Relaxed point defects in GaAl3O6 (P-1)

Each is one defect in a periodic cell, named by the atoms that it adds and removes. Nearby atoms may have rearranged, and its site needn't be the most stable one. Unless it was free, the lattice is the bulk crystal's, which may come from another functional.

One interstitial Ga atom (Al36Ga13O72, charge +1), loosely relaxed in r2SCAN:
121
Lattice="-4.2164 7.3275 5.7724 -11.3399 -0.0012 -0.0014 2.9053 -2.9344 11.5453" pbc="T T T"
O -4.137 -0.02 0.081
Al -1.312 -0.003 1.827
Al -6.993 0.034 1.905
O -11.49 1.469 1.901
O -5.83 1.494 1.986
O -2.631 1.497 2.039
O -8.328 1.506 2.067
O -1.523 -0.009 3.731
O -9.698 -0.004 3.842
O -7.214 -0.016 3.76
O -4.012 -0.008 3.821
O -7.151 2.947 3.817
O -12.806 2.968 3.767
Al -2.845 1.452 3.939
O -4.017 2.924 3.928
Al -2.849 4.377 3.938
Al -8.545 1.462 3.955
O -9.709 2.957 3.964
Al -8.454 4.338 4.024
Ga -5.606 -0.005 4.711
Ga 0.05 -0.023 4.734
Al -11.29 2.901 4.732
Al -5.592 2.925 4.719
Ga -5.594 5.864 4.716
Ga -11.494 5.858 5.116
O -2.725 -1.445 5.746
O -5.655 1.508 5.738
O -5.632 4.348 5.736
O -8.432 -1.413 5.781
O -8.414 1.402 5.797
O -2.71 1.393 5.781
O -11.338 1.494 5.765
O -8.366 4.429 5.848
O -2.694 4.463 5.785
O -14.036 7.269 5.785
O -11.361 4.244 5.855
Al -8.465 -0.011 6.828
Al -2.77 -0.039 6.804
Ga -8.467 2.903 6.845
Ga -2.754 2.923 6.801
Al -14.134 5.864 6.84
Al -8.449 5.865 6.851
Al 0.139 -1.462 7.628
Al -5.584 -1.429 7.572
O -10.033 -0.013 7.633
O -4.349 -0.024 7.575
Al -11.23 1.441 7.615
Al -5.494 1.455 7.573
Al -5.52 4.404 7.585
O -10.05 5.868 7.601
O -4.355 5.869 7.61
O -6.912 -0.049 7.734
O -10.051 2.902 7.747
O -6.836 2.931 7.745
O -4.359 2.934 7.662
Al -11.211 4.366 7.681
O -6.89 5.857 7.749
O -1.251 -0.033 7.77
O -1.202 2.921 7.826
O -12.584 5.851 7.756
O -5.723 1.406 9.445
O -5.696 -1.473 9.535
O -8.243 1.434 9.52
O -0.107 1.43 9.515
O -5.684 4.42 9.505
O -0.024 -1.431 9.593
O -2.586 1.455 9.633
Al -7.088 2.917 9.568
O -11.39 4.419 9.555
O -8.266 4.398 9.616
O -8.248 -1.465 9.694
O -2.592 -1.495 9.73
Al -7.062 -0.01 9.667
Al -1.421 0.003 9.715
Al -1.429 2.918 9.712
O -2.593 4.391 9.691
Al -7.061 5.85 9.662
Al -12.757 5.855 9.707
Ga -9.827 1.437 10.422
Al -9.823 4.403 10.442
Al 1.529 -1.459 10.5
Al -4.175 -1.43 10.505
Ga -4.19 1.479 10.499
Al -4.167 4.394 10.472
O -6.88 2.826 11.314
O -9.921 2.966 11.436
O 1.477 -2.88 11.518
O -9.879 -0.043 11.515
O -6.936 0.048 11.523
O -4.21 -0.03 11.548
O -4.216 2.997 11.543
O -9.902 5.8 11.492
O -4.207 5.789 11.535
O -4.252 -2.781 11.624
O -1.304 0.05 11.576
O -1.292 2.875 11.559
Ga -6.858 4.306 12.425
Al -6.933 1.51 12.479
Ga -6.977 -1.456 12.581
Ga -1.333 -1.44 12.645
Al -1.369 1.466 12.592
Ga -12.72 4.402 12.567
Al -9.994 2.934 13.239
O -8.629 1.455 13.295
O -8.732 4.411 13.346
Al -9.77 -0.03 13.365
Al -4.094 0.016 13.409
O -2.903 1.483 13.44
Al -4.087 2.939 13.406
O 0.179 1.47 13.53
O -2.91 4.389 13.531
O -5.428 1.418 13.552
O -11.148 4.387 13.567
O -5.334 4.464 13.607
Ga -7.597 3.024 14.159
O -9.873 2.916 15.276
O -4.336 2.917 15.332
O -1.07 2.924 15.412
Al -11.296 4.416 15.479
Al -5.522 4.475 15.572
O -6.839 2.933 15.818

One interstitial Ga atom (Al36Ga13O72, charge -1), loosely relaxed in r2SCAN:
121
Lattice="-4.2164 7.3275 5.7724 -11.3399 -0.0012 -0.0014 2.9053 -2.9344 11.5453" pbc="T T T"
O -9.867 0.043 0.058
Al -6.997 -0.013 1.807
Al -1.389 -0.019 1.833
O -11.683 1.445 1.802
O -5.814 1.436 1.883
O -2.756 1.479 2.015
O -8.202 1.416 2.063
Ga -10.511 3.031 2.949
O -6.996 2.983 3.735
O -7.163 -0.059 3.765
O -1.563 0.017 3.753
O -9.667 0.034 3.882
O -4.044 -0.013 3.87
Al -2.971 1.49 3.939
O -1.807 2.929 3.852
O -4.152 2.953 3.896
Al -2.951 4.394 3.933
Al -8.356 1.389 4.007
Al -8.333 4.429 4.012
O -9.246 2.897 4.416
Ga 0.04 0.048 4.707
Ga -11.275 5.772 4.673
Ga -5.61 5.864 4.743
Ga -5.616 -0.011 4.774
Al -5.608 2.947 4.783
Al -11.66 2.97 4.868
O -8.417 -1.45 5.789
O -2.751 -1.419 5.796
O -2.802 1.431 5.815
O -11.427 1.511 5.811
O -5.64 1.518 5.781
O -5.64 4.366 5.792
O -2.793 4.495 5.811
O -8.414 7.264 5.758
O -8.243 1.291 5.859
O -11.428 4.378 5.864
O -8.261 4.552 5.85
Ga -8.509 2.923 6.66
Al -2.806 -0.001 6.826
Ga -2.824 2.967 6.839
Al -14.14 5.933 6.836
Al -8.46 -0.073 6.873
Al -8.454 5.912 6.877
Al -5.533 -1.484 7.617
Al 0.097 -1.478 7.58
O -10.055 -0.022 7.608
O -4.373 -0.01 7.625
Al -11.214 1.461 7.622
Al -5.555 1.48 7.609
Al -5.57 4.409 7.632
O -10.031 5.864 7.641
O -4.377 5.885 7.639
O -10.056 2.93 7.655
O -4.403 2.951 7.729
Al -11.219 4.409 7.655
O -6.904 -0.075 7.761
O -1.269 -0.035 7.758
O -1.23 2.949 7.813
O -6.903 2.958 7.768
O -12.606 5.873 7.792
O -6.919 5.89 7.8
O -5.701 -1.51 9.522
O -0.059 -1.479 9.517
O -0.102 1.45 9.492
O -8.281 1.462 9.547
O -5.769 1.461 9.464
O -11.389 4.412 9.545
O -5.73 4.427 9.55
O -8.297 -1.489 9.634
Al -7.114 -0.015 9.611
O -2.599 1.45 9.598
O -2.612 -1.495 9.676
Al -1.437 -0.02 9.662
Al -7.119 2.924 9.658
Al -1.444 2.922 9.688
O -8.272 4.411 9.7
O -2.607 4.402 9.683
Al -12.763 5.854 9.706
Al -7.074 5.87 9.725
Al -4.184 -1.516 10.485
Al 1.484 -1.489 10.455
Ga -4.206 1.439 10.48
Ga -9.847 1.47 10.476
Al -9.85 4.409 10.471
Al -4.182 4.408 10.468
O -6.917 0.057 11.348
O 1.398 -2.884 11.513
O -9.97 -0.068 11.46
O -4.209 -0.087 11.508
O -1.306 0.052 11.496
O -6.951 2.841 11.516
O -1.297 2.874 11.519
O -9.955 3 11.482
O -4.226 2.983 11.479
O -9.891 5.791 11.544
O -4.229 5.828 11.496
Ga -1.366 -1.464 12.512
Al -6.966 1.365 12.514
Al -1.357 1.455 12.529
Ga -6.971 -1.293 12.638
Ga -7.011 4.35 12.55
Ga -12.679 4.363 12.582
O -8.703 1.505 13.16
Al -9.953 -0.016 13.306
O -2.892 1.471 13.33
Al -9.814 2.946 13.341
Al -4.096 2.908 13.333
Al -4.047 -0.015 13.378
O -8.604 4.369 13.441
O -2.953 4.384 13.423
O 0.137 1.442 13.502
O -5.375 1.493 13.495
O -5.433 4.393 13.549
O -11.1 4.381 13.566
O -9.983 2.881 15.262
O -4.253 2.932 15.265
O -6.735 2.862 15.389
O -1.12 2.958 15.406
Al -11.284 4.41 15.511
Al -5.633 4.384 15.454
O -8.424 4.377 17.258

One interstitial Ga atom (Al36Ga13O72, atomic moments summing to 0.8 μB), loosely relaxed in r2SCAN:
121
Lattice="-4.2164 7.3275 5.7724 -11.3399 -0.0012 -0.0014 2.9053 -2.9344 11.5453" pbc="T T T"
O -4.038 0.028 0.114
Al -1.314 -0.003 1.846
Al -6.991 0.017 1.871
O -11.493 1.475 1.923
O -5.835 1.484 1.967
O -8.333 1.508 2.057
O -2.624 1.507 2.061
O -7.215 -0.005 3.737
O -1.524 -0.009 3.746
O -9.698 0.01 3.84
O -4.005 0 3.836
O -7.129 2.94 3.808
O -12.812 2.981 3.774
Al -8.54 1.472 3.95
Al -2.836 1.464 3.949
O -4.029 2.918 3.928
Al -2.892 4.397 3.92
O -9.688 2.972 3.982
Al -8.396 4.346 4.051
Ga -5.615 0.009 4.694
Ga 0.054 -0.005 4.735
Al -11.283 2.949 4.73
Al -5.592 2.926 4.733
Ga -5.59 5.857 4.774
Ga -11.445 5.868 4.904
O -5.655 1.509 5.749
O -2.725 -1.462 5.765
O -8.435 -1.4 5.756
O -8.405 1.397 5.796
O -2.715 1.393 5.79
O -11.341 1.522 5.753
O -11.373 4.308 5.831
O -5.607 4.331 5.772
O -2.733 4.462 5.782
O -14.073 7.277 5.78
O -8.267 4.376 5.889
Al -8.463 -0.016 6.821
Al -2.781 -0.046 6.804
Ga -2.769 2.931 6.801
Al -14.13 5.868 6.827
Al -8.443 5.865 6.798
Ga -8.452 2.879 6.878
Al 0.134 -1.462 7.613
Al -5.599 -1.435 7.559
O -10.036 -0.003 7.612
O -4.358 -0.024 7.578
Al -11.232 1.451 7.605
Al -5.504 1.451 7.59
Al -11.207 4.392 7.648
Al -5.523 4.401 7.613
O -10.024 5.87 7.599
O -4.347 5.867 7.628
O -6.918 -0.04 7.74
O -10.059 2.911 7.733
O -4.359 2.925 7.692
O -1.255 -0.035 7.763
O -6.827 2.911 7.789
O -1.207 2.929 7.812
O -12.591 5.855 7.761
O -6.893 5.855 7.762
O -5.703 -1.48 9.523
O -8.248 1.435 9.544
O -5.73 1.399 9.47
O -0.105 1.428 9.502
O -11.39 4.421 9.535
O -5.691 4.414 9.523
O -0.008 -1.438 9.575
O -2.584 1.448 9.622
Al -7.086 2.914 9.616
O -8.27 4.391 9.638
O -8.258 -1.461 9.688
O -2.575 -1.508 9.731
Al -7.06 -0.017 9.683
Al -1.419 -0.01 9.706
Al -1.429 2.92 9.692
O -2.599 4.394 9.69
Al -7.068 5.846 9.679
Al -12.76 5.861 9.688
Ga -9.837 1.434 10.444
Al -4.172 -1.478 10.489
Al 1.527 -1.469 10.502
Ga -4.183 1.459 10.503
Al -9.836 4.405 10.45
Al -4.171 4.393 10.48
O -6.895 2.836 11.37
O -9.952 2.967 11.44
O 1.504 -2.872 11.544
O -9.897 -0.06 11.512
O -4.216 -0.063 11.528
O -6.941 0.063 11.538
O -1.302 2.875 11.532
O -4.217 2.986 11.533
O -9.924 5.821 11.472
O -4.212 5.799 11.526
O -4.267 -2.829 11.605
O -1.303 0.047 11.558
Al -6.963 1.518 12.53
Ga -6.929 4.3 12.51
Ga -12.721 4.406 12.528
Ga -6.99 -1.452 12.579
Al -1.37 1.467 12.562
Ga -1.322 -1.419 12.665
O -8.662 1.444 13.257
Al -9.984 2.934 13.265
O -8.749 4.421 13.279
Al -9.779 -0.022 13.367
Al -4.097 0.006 13.389
O -2.909 1.46 13.385
Al -4.071 2.934 13.4
O 0.154 1.448 13.504
O -11.168 4.416 13.535
O -2.917 4.405 13.472
O -5.422 1.42 13.554
O -5.332 4.447 13.609
Ga -7.593 2.997 14.332
O -10.112 2.921 15.252
O -4.229 2.908 15.302
O -1.152 2.924 15.374
Al -11.334 4.394 15.459
Al -5.48 4.456 15.59
O -6.523 2.933 15.93

One interstitial Ga atom (Al36Ga13O72, charge +2, atomic moments summing to 0.8 μB), loosely relaxed in r2SCAN:
121
Lattice="-4.2164 7.3275 5.7724 -11.3399 -0.0012 -0.0014 2.9053 -2.9344 11.5453" pbc="T T T"
O -7.111 0.069 0.053
O -4.149 -0.035 0.151
Al -1.271 0.014 1.822
Al -7.004 0.001 1.898
O -11.469 1.481 1.91
O -5.839 1.471 1.993
O -2.606 1.502 2.045
O -8.314 1.482 2.068
O -1.487 -0.005 3.725
O -7.215 -0.045 3.774
O -3.997 -0.005 3.783
O -7.155 2.94 3.817
O -12.81 2.961 3.779
O -9.709 0.007 3.865
Al -2.835 1.465 3.939
O -4.024 2.914 3.933
Al -2.858 4.372 3.947
Al -8.538 1.459 3.964
O -9.702 2.947 3.956
Al -8.462 4.346 4.002
Ga -5.585 -0.038 4.683
Al -11.282 2.913 4.722
Al -5.601 2.9 4.723
Ga 0.057 -0.005 4.78
Ga -5.564 5.839 4.77
Ga -11.379 5.858 4.877
O -2.726 -1.438 5.699
O -5.656 1.463 5.727
O -8.394 -1.414 5.788
O -2.708 1.35 5.781
O -8.416 1.412 5.81
O -11.332 1.524 5.788
O -11.333 4.308 5.787
O -5.645 4.309 5.759
O -2.714 4.437 5.786
O -8.429 4.46 5.836
O -14.041 7.277 5.791
Al -2.755 -0.082 6.816
Al -8.469 -0.005 6.835
Ga -8.497 2.922 6.836
Ga -2.782 2.889 6.78
Al -14.128 5.855 6.816
Al -8.465 5.851 6.904
Al 0.131 -1.457 7.645
Al -5.617 -1.429 7.634
O -4.353 -0.068 7.569
O -10.036 -0.002 7.637
Al -5.495 1.426 7.557
Al -11.229 1.456 7.639
Al -11.291 4.387 7.61
Al -5.509 4.381 7.592
O -4.354 5.856 7.598
O -6.9 -0.058 7.735
O -6.86 2.921 7.746
O -4.373 2.896 7.664
O -10.048 5.826 7.696
O -1.248 -0.048 7.8
O -1.231 2.913 7.804
O -10.065 2.959 7.789
O -12.606 5.848 7.762
O -6.887 5.827 7.758
O -8.241 1.411 9.517
O -5.72 1.403 9.461
O -0.099 1.453 9.536
O -11.539 4.401 9.514
O -5.712 4.388 9.515
O -5.663 -1.474 9.557
O 0.019 -1.408 9.633
O -2.597 1.436 9.647
Al -7.013 2.826 9.563
Al -6.976 5.922 9.616
O -8.219 -1.476 9.704
Al -7.057 -0.024 9.704
Al -1.407 0.002 9.739
Al -1.498 2.922 9.709
O -8.281 4.389 9.707
O -2.67 4.387 9.724
Al -12.827 5.853 9.71
O -2.555 -1.534 9.75
Al -10.002 4.372 10.263
Ga -9.813 1.449 10.449
Al -4.14 -1.463 10.545
Al 1.573 -1.446 10.528
Ga -4.187 1.46 10.539
Al -4.232 4.385 10.544
O -6.99 2.827 11.363
O -9.82 3.047 11.45
O 1.476 -2.876 11.53
O -9.859 -0.024 11.533
O -9.796 5.693 11.453
O -4.205 -0.056 11.57
O -1.294 0.039 11.594
O -6.924 0.065 11.551
O -1.268 2.876 11.561
O -4.259 2.969 11.583
Ga -7.95 4.386 11.647
O -4.24 5.804 11.571
Ga -6.96 -1.455 12.588
Al -6.996 1.502 12.559
Al -1.354 1.467 12.6
Ga -12.686 4.398 12.582
Ga -1.326 -1.431 12.698
O -8.613 1.485 13.339
Al -9.737 -0.009 13.381
Al -4.091 0.001 13.423
O -2.901 1.466 13.434
Al -9.887 2.87 13.373
Al -4.05 2.933 13.435
O -8.648 4.41 13.416
O 0.192 1.465 13.535
O -2.908 4.402 13.508
O -5.458 1.456 13.592
O -11.084 4.395 13.564
O -5.314 4.422 13.753
Ga -6.976 3.66 13.867
O -9.934 2.923 15.281
O -4.273 2.898 15.383
O -1.08 2.921 15.412
Al -11.28 4.39 15.498
O -6.777 2.988 15.588
Al -5.372 4.489 15.695

Ga in place of one Al atom (Al35Ga13O72), loosely relaxed in r2SCAN:
120
Lattice="-4.2164 7.3275 5.7724 -11.3399 -0.0012 -0.0014 2.9053 -2.9344 11.5453" pbc="T T T"
Al -7.009 -0.005 1.833
Al -1.34 -0.003 1.838
O -11.524 1.468 1.931
O -5.849 1.464 1.92
O -8.334 1.481 2.034
O -2.671 1.481 2.031
O -7.219 -0.018 3.738
O -1.552 -0.014 3.74
O -9.706 -0.002 3.847
O -4.037 -0.001 3.848
O -12.853 2.937 3.786
O -7.167 2.937 3.79
Al -8.544 1.468 3.936
Al -2.881 1.469 3.94
O -9.726 2.934 3.924
O -4.064 2.928 3.933
Al -8.534 4.392 3.941
Al -2.881 4.39 3.932
Ga -5.637 -0.007 4.727
Ga 0.032 -0.005 4.727
Al -11.306 2.931 4.711
Al -5.633 2.929 4.729
Ga -11.307 5.858 4.719
Ga -5.631 5.861 4.737
O -8.421 -1.413 5.782
O -2.755 -1.404 5.784
O -8.416 1.41 5.787
O -2.747 1.412 5.79
O -11.358 1.518 5.751
O -5.687 1.513 5.76
O -11.352 4.34 5.753
O -5.68 4.342 5.764
O -2.753 4.448 5.786
O -8.418 4.451 5.789
O -14.089 7.267 5.788
O -8.415 7.274 5.789
Al -8.471 -0.004 6.82
Al -2.8 0.002 6.825
Ga -8.469 2.931 6.814
Ga -2.797 2.932 6.816
Al -14.138 5.854 6.822
Al -8.468 5.861 6.828
Al -5.557 -1.466 7.611
Al 0.112 -1.463 7.613
O -10.045 -0.002 7.612
O -4.373 -0.004 7.619
Al -11.227 1.461 7.603
Al -5.553 1.46 7.608
Al -11.228 4.4 7.609
Al -5.555 4.403 7.615
O -10.045 5.861 7.613
O -4.371 5.864 7.616
O -10.069 2.93 7.692
O -4.397 2.93 7.696
O -6.932 -0.019 7.759
O -1.261 -0.017 7.763
O -6.884 2.943 7.801
O -1.214 2.944 7.803
O -12.6 5.844 7.762
O -6.927 5.851 7.761
O -5.721 -1.458 9.544
O -11.437 1.448 9.509
O -5.769 1.447 9.51
O -5.719 4.416 9.545
O -0.05 -1.45 9.553
O -8.252 1.461 9.624
O -2.583 1.462 9.621
O -11.39 4.408 9.55
O -8.285 -1.477 9.68
O -2.609 -1.47 9.7
Al -7.097 -0.015 9.686
Al -1.424 -0.008 9.701
Al -7.099 2.938 9.693
Al -1.425 2.933 9.707
O -8.284 4.402 9.679
O -2.609 4.394 9.701
Al -12.763 5.855 9.7
Al -7.093 5.858 9.702
Al -4.187 -1.467 10.492
Al 1.49 -1.466 10.491
Ga -9.855 1.459 10.498
Ga -4.185 1.46 10.5
Al -9.85 4.394 10.487
Al -4.186 4.393 10.493
O -4.238 -2.883 11.526
O 1.437 -2.875 11.533
O -9.894 -0.057 11.532
O -4.227 -0.056 11.533
O -6.968 -0.007 11.524
O -6.959 2.931 11.526
O -9.899 2.98 11.528
O -4.233 2.979 11.532
O -9.897 5.802 11.53
O -4.232 5.805 11.531
O -1.295 0.051 11.553
O -1.288 2.876 11.557
Ga -7.017 -1.484 12.602
Ga -1.346 -1.464 12.585
Ga -7.018 1.46 12.606
Al -1.344 1.461 12.591
Ga -12.684 4.397 12.583
Ga -7.013 4.414 12.597
Al -9.795 -0.007 13.39
Al -4.091 0.001 13.391
O -8.641 1.463 13.436
O -2.905 1.462 13.395
Al -9.791 2.933 13.384
Al -4.09 2.924 13.387
O 0.18 1.446 13.54
O -8.616 4.392 13.469
O -2.943 4.396 13.464
O -5.419 1.449 13.563
O -11.102 4.404 13.572
O -5.429 4.409 13.581
O -9.994 2.919 15.289
O -4.306 2.922 15.295
O -6.796 2.923 15.391
O -1.132 2.927 15.398
Al -11.314 4.394 15.482
Al -5.64 4.395 15.483

Ga in place of one Al atom (Al35Ga13O72, charge +2), loosely relaxed in r2SCAN:
120
Lattice="-4.2164 7.3275 5.7724 -11.3399 -0.0012 -0.0014 2.9053 -2.9344 11.5453" pbc="T T T"
O -9.851 0.017 0.064
Al -6.984 -0.029 1.808
Al -1.355 -0.006 1.854
O -5.845 1.449 1.904
O -11.543 1.541 1.912
O -8.326 1.54 1.997
O -2.692 1.466 2.037
O -7.222 0.001 3.709
O -1.538 -0.021 3.742
O -9.705 0.026 3.782
O -12.888 2.925 3.8
O -7.15 2.913 3.82
O -9.757 3.022 3.76
O -4.016 -0.041 3.879
Al -8.513 1.464 3.909
Al -2.889 1.458 3.961
O -4.064 2.924 3.958
Al -8.354 4.384 4.019
Al -2.913 4.407 3.954
Ga -5.641 -0.025 4.705
Ga 0.056 0 4.717
Al -11.322 2.938 4.687
Ga -11.318 5.849 4.697
Al -5.614 2.918 4.756
Ga -5.61 5.89 4.785
O -8.428 -1.397 5.742
O -8.452 1.438 5.746
O -11.312 1.532 5.727
O -5.69 1.485 5.748
O -11.32 4.343 5.732
O -2.721 -1.453 5.811
O -2.733 1.402 5.799
O -5.698 4.348 5.763
O -8.431 4.447 5.804
O -2.749 4.475 5.795
O -8.445 7.236 5.761
Al -8.476 0.013 6.775
Al -2.786 -0.004 6.828
Ga -8.474 2.919 6.832
Ga -2.782 2.941 6.805
Al -14.134 5.879 6.836
Al -8.461 5.854 6.847
Al -5.584 -1.449 7.586
Al 0.142 -1.443 7.588
O -10.03 0.002 7.597
O -4.367 -0.033 7.602
Al -11.214 1.468 7.595
Al -5.519 1.453 7.567
Al -11.222 4.394 7.601
Al -5.549 4.392 7.611
O -10.025 5.847 7.638
O -4.381 5.874 7.614
O -6.939 -0.026 7.715
O -10.063 2.94 7.702
O -4.39 2.93 7.668
O -12.577 5.856 7.739
O -1.243 -0.032 7.75
O -12.54 2.943 7.784
O -6.873 2.943 7.766
O -6.935 5.82 7.791
O -5.76 1.438 9.448
O -0.043 -1.475 9.536
O -0.099 1.442 9.5
O -8.305 1.464 9.479
O -11.386 4.41 9.541
O -5.73 -1.419 9.558
Al -7.104 0.06 9.603
O -2.598 1.454 9.609
Al -7.088 2.854 9.626
O -5.726 4.354 9.578
O -2.604 -1.503 9.65
Al -1.422 -0.004 9.676
Al -1.426 2.929 9.682
O -2.609 4.398 9.668
Al -7.071 5.824 9.725
Al -12.757 5.855 9.668
O -8.231 -1.383 9.839
O -8.215 4.304 9.836
Al -4.17 -1.469 10.472
Al 1.473 -1.437 10.523
Ga -9.842 1.464 10.48
Ga -4.202 1.458 10.497
Al -9.862 4.367 10.498
Al -4.167 4.389 10.486
O -4.196 -2.897 11.496
O -4.258 -0.066 11.519
O -9.936 -0.025 11.548
O -1.315 0.026 11.529
O -1.306 2.883 11.533
O -9.932 2.96 11.541
O -4.269 2.978 11.529
O -9.905 5.788 11.517
O -4.212 5.807 11.514
O 1.414 -2.846 11.565
O -7.031 0.627 11.573
O -7.002 2.231 11.586
Al -1.351 1.455 12.543
Ga -12.688 4.412 12.541
Ga -1.349 -1.49 12.558
Ga -7.029 -1.453 12.683
Ga -7.026 4.444 12.686
Al -9.896 0.003 13.401
Al -4.043 -0.001 13.37
O -2.876 1.457 13.388
Al -9.905 2.938 13.39
Al -4.036 2.918 13.377
O -8.639 4.339 13.445
O -8.808 1.473 13.545
Ga -7.066 1.505 13.507
O -2.931 4.407 13.455
O -5.279 1.446 13.63
O 0.111 1.463 13.561
O -5.424 4.349 13.551
O -11.129 4.441 13.584
O -6.824 2.827 15.226
O -4.281 2.948 15.326
O -10.024 2.965 15.31
O -1.126 2.982 15.448
Al -11.306 4.436 15.519
Al -5.597 4.399 15.466

One Ga vacancy (Al36Ga11O72, charge -3), loosely relaxed in r2SCAN:
119
Lattice="-4.2164 7.3275 5.7724 -11.3399 -0.0012 -0.0014 2.9053 -2.9344 11.5453" pbc="T T T"
Al -7.061 0.052 1.853
Al -1.234 0.075 1.867
O -5.792 1.465 1.954
O -11.555 1.481 2.146
O -8.208 1.477 2.095
O -2.698 1.483 2.054
O -7.205 -0.08 3.777
O -1.598 -0.05 3.783
Al -8.598 1.467 3.848
O -12.897 2.983 3.832
O -7.157 3.011 3.817
O -9.687 -0.041 3.898
O -4.042 -0.007 3.884
Al -2.885 1.48 3.935
Al -8.538 4.396 3.935
Al -2.87 4.41 3.938
O -4.069 2.945 3.95
O -9.715 2.959 3.971
Ga -5.645 -0.005 4.74
Ga 0.023 0.008 4.679
Al -11.317 2.921 4.675
Al -5.639 2.956 4.73
Ga -11.323 5.856 4.734
Ga -5.612 5.881 4.731
O -11.374 1.517 5.735
O -11.365 4.326 5.748
O -8.414 -1.439 5.81
O -2.756 -1.443 5.8
O -8.417 1.407 5.765
O -2.749 1.427 5.799
O -5.687 1.53 5.752
O -5.672 4.369 5.768
O -8.416 4.468 5.797
O -2.776 4.515 5.801
O -8.399 7.274 5.788
Al -8.468 -0.002 6.813
Al -2.796 -0.008 6.807
Ga -8.47 2.929 6.792
Ga -2.798 2.99 6.792
Al -8.471 5.872 6.84
Al -14.138 6.026 6.801
Al -5.547 -1.475 7.61
Al 0.108 -1.466 7.609
O -10.059 0.005 7.584
O -4.369 0.003 7.587
Al -11.233 1.469 7.589
Al -5.551 1.471 7.594
Al -11.244 4.42 7.598
Al -5.554 4.432 7.619
O -10.05 5.865 7.621
O -6.918 -0.005 7.734
O -10.08 2.939 7.666
O -4.397 2.949 7.677
O -4.365 5.876 7.656
O -1.27 -0.021 7.766
O -1.222 2.942 7.805
O -6.884 2.96 7.786
O -12.603 5.835 7.776
O -6.946 5.826 7.786
O -5.697 -1.45 9.491
O -11.432 1.445 9.503
O -8.285 1.477 9.517
O -5.746 1.483 9.463
O -8.324 -1.475 9.553
O -0.038 -1.451 9.556
O -2.587 1.464 9.634
O -11.387 4.386 9.558
O -5.716 4.4 9.563
O -2.63 -1.467 9.724
Al -7.102 -0.032 9.711
Al -1.434 -0.014 9.71
Al -7.09 2.904 9.706
Al -1.421 2.923 9.718
O -8.274 4.381 9.715
O -2.598 4.38 9.728
Al -12.751 5.847 9.713
Al -7.094 5.852 9.708
Al -4.242 -1.472 10.534
Al 1.542 -1.471 10.509
Ga -9.827 1.436 10.492
Ga -4.206 1.452 10.507
Al -9.85 4.381 10.495
Al -4.179 4.4 10.501
O -6.971 0.07 11.42
O -4.193 -2.896 11.537
O 1.438 -2.874 11.547
O -9.898 -0.066 11.534
O -4.189 -0.049 11.536
O -9.901 2.96 11.517
O -4.248 2.982 11.527
O -9.89 5.79 11.532
O -4.243 5.818 11.523
O -1.287 0.058 11.55
O -6.971 2.818 11.558
O -1.29 2.868 11.575
Ga -1.33 -1.462 12.583
Al -7.009 1.291 12.559
Al -1.344 1.451 12.615
Ga -7.012 4.332 12.575
Ga -12.68 4.382 12.628
Al -9.689 -0.055 13.406
Al -4.148 -0.051 13.402
O -8.574 1.449 13.396
O -2.929 1.451 13.38
Al -9.759 2.888 13.376
Al -4.121 2.895 13.383
O -8.611 4.373 13.444
O -2.973 4.382 13.437
O 0.199 1.44 13.529
O -5.478 1.456 13.544
O -11.082 4.39 13.566
O -5.442 4.411 13.584
O -9.964 2.884 15.25
O -4.307 2.93 15.29
O -1.165 2.909 15.298
O -6.797 2.931 15.419
Al -11.316 4.407 15.5
Al -5.653 4.4 15.491
O -11.186 4.319 17.211
